Crystal record: RbGaCuP2 (P-4m2)

RbGaCuP2 was derived from RbScCuN2 (P-4m2; itself a randomly generated crystal) by replacing Sc by Ga, then replacing N by P.

The geometry is from LDA (Quantum ESPRESSO, 50 Ry cutoff) under symmetry constraints. Values from the machine-learned potential PET-MAD-S 1.6 follow a separate relaxation.

Computing times, on virtual CPUs of a shared server
Method | k-points | One run
LDA (Quantum ESPRESSO) | 9×9×5 | 2.2 min on 4 CPUs
r2SCAN+SOC (VASP) | 9×9×5 | not given
PET-MAD-S 1.6 | n/a | 2.6 s on 1 CPU
One run is the wall time to compute the 5-atom cell from scratch, at fixed geometry with those k-points, plus any analysis of its bands, orbitals and charges, which differs between methods.

The cell's proportions changed by 27% as it relaxed. A machine-learned potential finds that this structure, once disturbed, distorts and gains at least 101 meV per atom. The density of states is a broadened average over interpolated bands, and can be 20% or more from the value at the Fermi level itself. The orbitals' densities at the program's own Fermi level add up to more than the LDA density of states. Two such values in three are over 10% too low, and some by half. The formation energy's elemental references include orthorhombic P.

The crystal is tetragonal (P-4m2). Its primitive cell in POSCAR format:
RbGaCuP2
1.0
0 2.6656 -2.6656
0 2.6656 2.6656
8.0669 0 0
P Ga Cu Rb
2 1 1 1
Direct
0.5 0 0.8211
0 0.5 0.1789
0.5 0.5 0
0 0 0
0 0 0.5

Property | Method and value
Formation energy (eV/atom) | LDA gives −0.199, PET-MAD-S 1.6 gives −0.256
Volume per atom (Å³) | LDA gives 22.93, PET-MAD-S 1.6 gives 24.68
Density of states at E_F (states/eV per atom) | LDA gives 0.22

It has no band gap in LDA.

At 0 K, PET-MAD-S 1.6 finds it unstable against strain.